Relaxed structures: C2/c Ta2O5(100) on R-3 NaBiO3(0001)

2 cells of Ta2O5(100) on 2 of NaBiO3(0001), with [001] along [1-210]; the film is strained by +1.2% and −0.1% in the plane and −0.3% along its normal. The learned potential PET-MAD placed the film on the substrate, for up to three pairs of terminations. DFT then relaxed up to 6 Å on each side of the interface, with the rest of the substrate held and the rest of the film rigid, and the same atoms of each slab alone.

The interface (16 Bi, 16 Na, 108 O and 24 Ta atoms), relaxed in r2SCAN+rVV10:
164
Lattice="5.579 0 0 0 9.6631 0 0 0 51.84" pbc="T T F"
Na 2.788 4.829 6.67
Na 5.578 9.661 6.67
O 3.466 0.036 7.397
O 1.089 1.809 7.398
O 3.814 2.981 7.397
O 0.677 4.868 7.397
O 3.879 6.64 7.398
O 1.025 7.812 7.397
Bi 0.001 3.22 8.493
Bi 2.79 8.052 8.493
Bi 2.79 1.61 8.663
Bi 0.001 6.442 8.663
O 4.574 1.847 9.768
O 1.691 3.036 9.768
O 4.895 4.776 9.769
O 1.785 6.679 9.768
O 4.48 7.868 9.768
O 2.106 9.608 9.769
Na 2.788 4.83 10.786
Na 5.578 9.662 10.786
Na 0 3.221 11.658
Na 2.79 8.053 11.658
O 3.917 0.163 12.65
O 0.973 1.358 12.65
O 3.479 3.311 12.65
O 1.127 4.995 12.65
O 3.762 6.189 12.65
O 0.69 8.142 12.65
Bi 2.79 1.611 13.661
Bi 0 6.442 13.661
Bi 0 0 14.011
Bi 2.79 4.832 14.011
O 1.817 0.253 15.022
O 4.452 1.447 15.022
O 2.1 3.132 15.022
O 4.606 5.084 15.022
O 1.662 6.279 15.022
O 4.889 7.963 15.022
Na 0 3.221 16.015
Na 2.79 8.053 16.015
Na 2.79 1.611 16.868
Na 0 6.442 16.868
O 0.69 1.7 17.861
O 3.917 3.385 17.861
O 0.973 4.579 17.861
O 3.479 6.531 17.861
O 1.127 8.216 17.861
O 3.762 9.41 17.861
Bi 0 0 18.871
Bi 2.79 4.832 18.871
Bi 0 3.221 19.222
Bi 2.79 8.053 19.222
O 4.889 1.521 20.232
O 1.817 3.474 20.232
O 4.452 4.668 20.232
O 2.1 6.353 20.232
O 4.606 8.306 20.232
O 1.662 9.5 20.232
Na 2.78 1.628 21.213
Na 0.009 6.431 21.212
Na 2.851 4.881 22.108
Na 5.577 9.567 22.109
O 3.758 2.9 23.012
O 0.689 4.895 22.955
O 1.134 1.651 23.073
O 3.993 6.719 23.195
O 1.076 7.884 23.276
O 3.619 9.645 23.38
Bi 0.012 3.19 23.989
Bi 0.107 6.394 24.419
Bi 2.86 7.998 24.427
Bi 2.774 1.581 24.456
O 1.654 3.038 25.333
O 5.043 4.702 25.341
O 4.544 2.034 25.434
O 1.938 6.434 25.382
O 2.094 9.572 25.674
O 4.563 7.644 25.786
Na 3.034 4.579 25.957
Na 5.31 0.092 26.178
O 3.546 1.051 27.668
O 0.678 1.512 27.736
O 0.671 6.075 27.659
O 3.407 5.835 27.755
O 0.42 8.63 28.111
Ta 4.696 7.16 28.2
Ta 1.968 0.141 28.289
O 3.076 3.47 28.415
O 3.181 8.321 28.444
Ta 4.698 2.37 28.493
Ta 1.849 4.97 28.619
O 0.308 3.836 28.812
O 2.006 0.652 30.127
O 4.876 6.72 30.081
O 4.753 1.705 30.248
O 2.023 5.704 30.322
O 1.124 3.388 31.535
O 3.912 3.951 31.534
O 1.108 8.237 31.562
O 3.896 8.763 31.555
Ta 2.368 0.053 31.901
Ta 5.158 7.268 31.871
Ta 5.175 2.452 31.954
Ta 2.39 4.874 31.997
O 0.566 0.922 32.737
O 3.335 1.6 32.734
O 0.547 5.737 32.739
O 3.367 6.42 32.742
O 5.05 3.326 33.848
O 2.252 4.007 33.843
O 5.05 8.158 33.848
O 2.252 8.838 33.843
Ta 3.218 2.459 34.648
Ta 3.218 7.29 34.648
Ta 0.439 0.023 34.653
Ta 0.439 4.854 34.653
O 4.49 0.98 35.038
O 1.695 1.527 35.046
O 4.49 5.812 35.038
O 1.695 6.358 35.046
O 3.583 3.177 36.385
O 0.834 4.159 36.386
O 3.583 8.008 36.385
O 0.834 8.991 36.386
O 2.733 0.978 37.724
O 5.518 1.529 37.733
O 2.733 5.809 37.724
O 5.518 6.361 37.733
Ta 1.21 0.048 38.12
Ta 3.988 2.482 38.115
Ta 1.21 4.879 38.12
Ta 3.988 7.313 38.115
O 2.172 3.331 38.926
O 4.951 4.014 38.922
O 2.172 8.162 38.926
O 4.951 8.845 38.922
O 1.076 0.91 40.03
O 3.857 1.591 40.025
O 1.076 5.742 40.03
O 3.857 6.423 40.025
Ta 4.822 0.053 40.829
Ta 2.035 2.454 40.834
Ta 4.822 4.885 40.829
Ta 2.035 7.286 40.834
O 0.514 3.402 41.227
O 3.307 3.935 41.234
O 0.514 8.234 41.227
O 3.307 8.767 41.234
O 5.178 0.761 42.563
O 2.388 1.749 42.568
O 5.178 5.593 42.563
O 2.388 6.581 42.568
O 3.955 3.58 44.344
O 1.166 3.768 44.344
O 3.955 8.412 44.344
O 1.166 8.6 44.344
Ta 5.249 0.177 44.359
Ta 2.459 2.334 44.364
Ta 5.249 5.008 44.359
Ta 2.459 7.166 44.364
O 3.782 1.166 45.164
O 0.989 1.351 45.163
O 3.782 5.998 45.164
O 0.989 6.183 45.163

The strained slab of C2/c Ta2O5(100) alone (60 O and 24 Ta atoms), relaxed in r2SCAN+rVV10:
84
Lattice="5.579 0 0 0 9.6631 0 0 0 30.72" pbc="T T F"
O 3.457 1.155 6.586
O 0.667 1.355 6.586
O 3.457 5.987 6.586
O 0.667 6.187 6.586
Ta 1.974 0.178 7.383
Ta 4.764 2.332 7.384
O 3.277 3.577 7.437
O 0.487 3.765 7.435
Ta 1.974 5.01 7.383
Ta 4.764 7.163 7.384
O 3.277 8.408 7.436
O 0.487 8.596 7.435
O 2.052 0.771 9.174
O 4.842 1.739 9.176
O 2.052 5.603 9.174
O 4.842 6.571 9.176
O 1.119 3.407 10.516
O 3.909 3.933 10.522
O 1.119 8.239 10.516
O 3.909 8.764 10.521
Ta 2.385 0.055 10.907
Ta 5.177 2.451 10.91
Ta 2.385 4.887 10.907
Ta 5.177 7.283 10.91
O 0.575 0.919 11.718
O 3.361 1.592 11.715
O 0.575 5.75 11.718
O 3.361 6.424 11.715
O 5.063 3.33 12.824
O 2.265 4.011 12.819
O 5.063 8.162 12.824
O 2.265 8.842 12.819
Ta 0.451 0.027 13.63
Ta 3.23 2.463 13.624
Ta 0.451 4.858 13.63
Ta 3.23 7.294 13.624
O 4.503 0.984 14.014
O 1.707 1.531 14.022
O 4.503 5.816 14.014
O 1.707 6.362 14.022
O 3.596 3.181 15.362
O 0.847 4.163 15.363
O 3.596 8.012 15.362
O 0.847 8.994 15.363
O 2.745 0.982 16.701
O 5.531 1.533 16.71
O 2.745 5.813 16.701
O 5.531 6.364 16.71
Ta 1.222 0.052 17.096
Ta 4 2.486 17.092
Ta 1.222 4.883 17.096
Ta 4 7.317 17.092
O 2.184 3.334 17.902
O 4.964 4.018 17.899
O 2.184 8.166 17.902
O 4.964 8.849 17.899
O 1.088 0.914 19.007
O 3.869 1.595 19.001
O 1.088 5.746 19.007
O 3.869 6.427 19.001
Ta 4.834 0.057 19.806
Ta 2.047 2.458 19.81
Ta 4.834 4.888 19.806
Ta 2.047 7.29 19.81
O 0.527 3.406 20.203
O 3.319 3.939 20.211
O 0.527 8.238 20.203
O 3.319 8.771 20.211
O 5.191 0.765 21.539
O 2.401 1.753 21.544
O 5.191 5.596 21.539
O 2.401 6.585 21.544
Ta 5.261 0.181 23.336
Ta 2.471 2.338 23.34
O 3.967 3.584 23.32
O 1.178 3.772 23.32
Ta 5.261 5.012 23.336
Ta 2.471 7.17 23.34
O 3.967 8.416 23.32
O 1.178 8.604 23.32
O 3.794 1.17 24.14
O 1.001 1.355 24.139
O 3.794 6.002 24.14
O 1.001 6.187 24.139
